Relaxed structures from a DFT study of the aqueous equilibrium [La(H2O)9]³⁺ + C2H4O7P2⁴⁻ ⇌ [La(C2H4O7P2)(H2O)5]⁻ + 4 H2O; ligand, in any protonation state: 1-hydroxyethane-1,1-diphosphonate

They can include metastable forms and fragments. Learned potentials proposed many of the starting structures.

A dissolved species with 12 outer waters (2 C, 40 H, 1 La, 25 O and 2 P atoms, charge -1, singlet), relaxed in B3LYP-D4 in a continuum of water:
70
pbc="F F F"
La 1.32 -0.062 0.976
O -0.4 0.577 -0.724
P -1.149 0.015 -1.947
O -2.639 -0.157 -1.62
O -0.891 0.844 -3.203
C -0.48 -1.687 -2.405
C -1.622 -2.658 -2.719
O 0.336 -1.522 -3.586
P 0.623 -2.382 -1.095
O 1.892 -1.508 -1.066
O 0.917 -3.843 -1.417
O -0.075 -2.19 0.266
H -1.208 -3.594 -3.121
H -2.302 -2.227 -3.468
H -2.206 -2.895 -1.82
O 1.756 0.277 3.708
O 2.472 -2.194 2.065
O 3.934 0.314 1.522
O -0.87 -0.094 2.416
O 1.307 2.585 1.424
O 2.605 1.028 -1.318
H 0.136 -0.625 -3.921
H 0.891 0.301 4.148
H 2.171 -0.542 4.022
H 2.483 -3.054 1.571
H 3.401 -1.93 2.153
H 4.497 0.555 0.749
H 3.95 1.1 2.11
H -1.603 -0.452 1.872
H -1.105 0.838 2.634
H 0.537 2.71 2.025
H 1.116 3.176 0.66
H 2.083 1.629 -1.912
H 2.399 0.112 -1.615
O 0.383 4.168 -0.668
H 0.381 5.135 -0.607
H -0.534 3.875 -0.447
O 1.105 2.649 -2.9
H 0.811 3.268 -2.197
H 0.342 2.024 -3.03
O -0.908 -5.623 -0.455
H -0.26 -4.962 -0.809
H -1.391 -5.138 0.23
O -4.534 -0.439 -3.519
H -5.063 0.367 -3.428
H -3.817 -0.342 -2.839
O -1.779 2.766 0.154
H -2.719 2.541 -0.048
H -1.276 1.956 -0.126
O -4.396 0.219 2.049
H -3.899 0.712 2.72
H -3.77 -0.467 1.733
O -1.141 2.608 2.734
H -1.522 2.774 1.828
H -1.604 3.195 3.349
O -4.231 1.664 -0.389
H -3.687 1.002 -0.888
H -4.387 1.227 0.477
O -2.644 -1.542 0.729
H -1.741 -1.932 0.597
H -2.769 -1.041 -0.116
O 3.422 2.51 3.23
H 2.925 1.825 3.72
H 2.766 2.769 2.545
O 2.504 -4.568 0.689
H 1.935 -4.39 -0.105
H 2.029 -5.249 1.189
O 5.245 0.994 -0.822
H 4.315 1.118 -1.144
H 5.631 1.882 -0.802

A dissolved species with 12 outer waters (2 C, 40 H, 1 La, 25 O and 2 P atoms, charge -1, singlet), relaxed in B3LYP-D4 in a continuum of water:
70
pbc="F F F"
La 0.399 -0.077 1.716
O -0.849 0.576 -0.289
P -1.828 -0.262 -1.124
O -2.988 -0.773 -0.268
O -2.274 0.487 -2.387
C -0.862 -1.71 -1.791
C -1.797 -2.834 -2.245
O -0.1 -1.214 -2.916
P 0.353 -2.33 -0.537
O 1.471 -1.268 -0.394
O 0.862 -3.69 -0.987
O -0.4 -2.343 0.799
H -1.226 -3.6 -2.788
H -2.577 -2.44 -2.915
H -2.291 -3.311 -1.387
O 0.322 0.822 4.288
O 1.73 -1.915 3.088
O 2.844 0.994 1.826
O -2.13 -0.366 2.346
O -0.003 2.583 1.663
O 2.615 1.237 -0.875
H -0.678 -0.604 -3.407
H -0.56 1.132 4.554
H 0.566 0.155 4.949
H 1.481 -2.798 2.776
H 2.693 -1.816 2.86
H 2.918 1.243 0.868
H 2.761 1.819 2.35
H -2.515 -0.6 1.463
H -2.432 0.557 2.506
H 0.65 2.981 2.277
H 0.227 2.907 0.755
H 1.935 1.944 -0.95
H 2.12 0.388 -0.886
O 1.966 2.963 3.575
H 2.286 3.624 4.206
H 1.477 2.289 4.095
O -2.641 2.369 2.394
H -2.829 2.909 3.175
H -1.706 2.569 2.142
O 3.269 -3.907 -2.169
H 2.373 -3.9 -1.741
H 3.768 -3.28 -1.605
O -4.495 2.039 -2.051
H -4.64 1.893 -1.087
H -3.715 1.454 -2.238
O -3.309 4.444 -2.438
H -3.278 4.912 -1.59
H -3.814 3.607 -2.251
O 4.276 -1.303 2.359
H 3.932 -0.387 2.266
H 4.312 -1.61 1.423
O -4.591 1.266 0.619
H -4.054 0.49 0.314
H -3.977 1.755 1.204
O 2.237 -2.184 -4.148
H 1.415 -1.879 -3.709
H 2.648 -2.795 -3.495
O -1.031 2.856 -2.828
H -1.773 3.494 -2.715
H -1.452 1.969 -2.674
O 4.07 -1.89 -0.353
H 3.1 -1.653 -0.381
H 4.517 -1.164 -0.814
O 0.734 3.286 -0.869
H 0.059 3.145 -1.596
H 1.102 4.17 -1.019
O -0.567 -5.924 -0.48
H -0.042 -5.099 -0.648
H -0.059 -6.407 0.187
